Relaxed structures: Pm-3m TlBr(100) on P-43m Cu3VSe4(100)

4 cells of TlBr(100) on 2 of Cu3VSe4(100), with [010] along [011]; the film is strained by −0.8% and −0.8% in the plane and +0.6% along its normal. The learned potential PET-MAD placed the film on the substrate, for up to three pairs of terminations. DFT then relaxed up to 6 Å on each side of the interface, with the rest of the substrate held and the rest of the film rigid, and the same atoms of each slab alone.

The interface (20 Br, 24 Cu, 32 Se, 20 Tl and 8 V atoms), relaxed in r2SCAN+rVV10:
104
Lattice="5.5464 5.5464 0 -5.5464 5.5464 0 0 0 56" pbc="T T F"
Cu 2.764 2.769 6.948
Se -1.466 4.08 8.041
Se 1.457 7.002 8.038
Se 1.376 1.379 8.096
Se -1.387 9.703 8.096
Cu -0.022 2.81 9.432
Cu -2.738 5.523 9.429
Cu 2.727 5.563 9.431
Cu 0.015 8.27 9.43
V 2.77 8.315 9.404
V 2.768 2.768 9.491
Se 1.412 4.126 10.807
Se -1.422 6.956 10.806
Se 4.125 6.958 10.785
Se 1.412 9.669 10.784
Cu -2.773 2.773 12.213
Cu 2.773 2.773 12.213
Se 1.415 1.415 13.628
Se -1.415 4.131 13.628
Se 4.131 4.131 13.628
Se 1.415 6.962 13.628
V -2.773 2.773 14.986
Cu 0 2.773 14.986
V 2.773 2.773 14.986
Cu -2.773 5.546 14.986
Cu 2.773 5.546 14.986
Cu 0 8.32 14.986
Se -1.415 1.415 16.344
Se -4.131 4.131 16.344
Se 1.415 4.131 16.344
Se -1.415 6.962 16.344
Cu -2.773 2.773 17.759
Cu 2.773 2.773 17.759
Se 1.415 1.415 19.174
Se -1.415 4.131 19.174
Se 4.131 4.131 19.174
Se 1.415 6.962 19.174
V -2.773 2.773 20.532
Cu 0 2.773 20.532
V 2.773 2.773 20.532
Cu -2.773 5.546 20.532
Cu 2.773 5.546 20.532
Cu 0 8.32 20.532
Se -1.415 1.415 21.89
Se -4.131 4.131 21.89
Se 1.415 4.131 21.89
Se -1.415 6.962 21.89
Cu 2.772 2.785 23.301
Cu 2.767 8.304 23.3
Se 1.401 1.414 24.69
Se -1.405 4.099 24.702
Se 4.107 4.16 24.724
Se 1.44 6.925 24.72
Cu -2.734 5.568 26.009
Cu -0.033 8.27 26.002
Cu -0.011 2.75 26.086
V -2.771 8.302 26.066
V 2.747 8.338 26.065
Cu 2.757 5.54 26.163
Se 1.334 9.738 27.3
Se -1.439 6.977 27.415
Se -1.476 1.499 27.541
Se 1.447 4.015 27.464
Cu -2.853 2.976 28.762
Tl -3.906 6.739 29.7
Tl 1.455 6.125 29.857
Br -3.444 3.641 30.955
Br 4.547 6.325 31.465
Br -1.088 6.508 31.502
Br 1.733 3.655 31.641
Tl -1.052 3.622 33.248
Tl -0.961 9.217 33.27
Tl -3.782 6.435 33.578
Tl 1.784 6.422 33.599
Br 1.778 3.648 35.429
Br -0.995 6.421 35.429
Br 4.551 6.421 35.429
Br 1.778 9.194 35.429
Tl -0.995 3.648 37.418
Tl -3.768 6.421 37.418
Tl 1.778 6.421 37.418
Tl -0.995 9.194 37.418
Br 1.778 3.648 39.407
Br -0.995 6.421 39.407
Br 4.551 6.421 39.407
Br 1.778 9.194 39.407
Tl -0.995 3.648 41.395
Tl -3.768 6.421 41.395
Tl 1.778 6.421 41.395
Tl -0.995 9.194 41.395
Br 1.778 3.648 43.384
Br -0.995 6.421 43.384
Br 4.551 6.421 43.384
Br 1.778 9.194 43.384
Tl -0.998 3.642 45.165
Tl -0.998 9.188 45.165
Tl -3.772 6.42 45.647
Tl 1.775 6.42 45.647
Br 1.775 3.65 47.437
Br -1.001 6.42 47.446
Br 4.546 6.42 47.446
Br 1.775 9.197 47.437
Tl -0.994 3.642 49.006
Tl -0.993 9.189 49.006

The strained slab of Pm-3m TlBr(100) alone (20 Br and 20 Tl atoms), relaxed in r2SCAN+rVV10:
40
Lattice="5.5464 5.5464 0 -5.5464 5.5464 0 0 0 33.6" pbc="T T F"
Tl -3.777 6.424 7.276
Tl 1.767 6.425 7.279
Br 1.77 3.653 8.785
Br -1.005 6.429 8.788
Br 4.541 6.426 8.785
Br 1.767 9.199 8.786
Tl -1.004 3.652 10.579
Tl -1.004 9.2 10.581
Tl -3.777 6.425 11.036
Tl 1.77 6.424 11.036
Br 1.771 3.653 12.834
Br -1.003 6.427 12.834
Br 4.544 6.427 12.834
Br 1.77 9.2 12.834
Tl -1.003 3.653 14.822
Tl -3.776 6.427 14.822
Tl 1.771 6.427 14.822
Tl -1.003 9.2 14.822
Br 1.771 3.653 16.811
Br -1.003 6.427 16.811
Br 4.544 6.427 16.811
Br 1.77 9.2 16.811
Tl -1.003 3.653 18.8
Tl -3.776 6.427 18.8
Tl 1.771 6.427 18.8
Tl -1.003 9.2 18.8
Br 1.771 3.653 20.788
Br -1.003 6.427 20.788
Br 4.544 6.427 20.788
Br 1.77 9.2 20.788
Tl -1.006 3.647 22.57
Tl -1.006 9.194 22.57
Tl -3.78 6.426 23.051
Tl 1.767 6.426 23.051
Br 1.767 3.656 24.842
Br 1.767 9.202 24.842
Br -1.008 6.425 24.851
Br 4.538 6.425 24.851
Tl -1.001 3.647 26.41
Tl -1.001 9.194 26.41
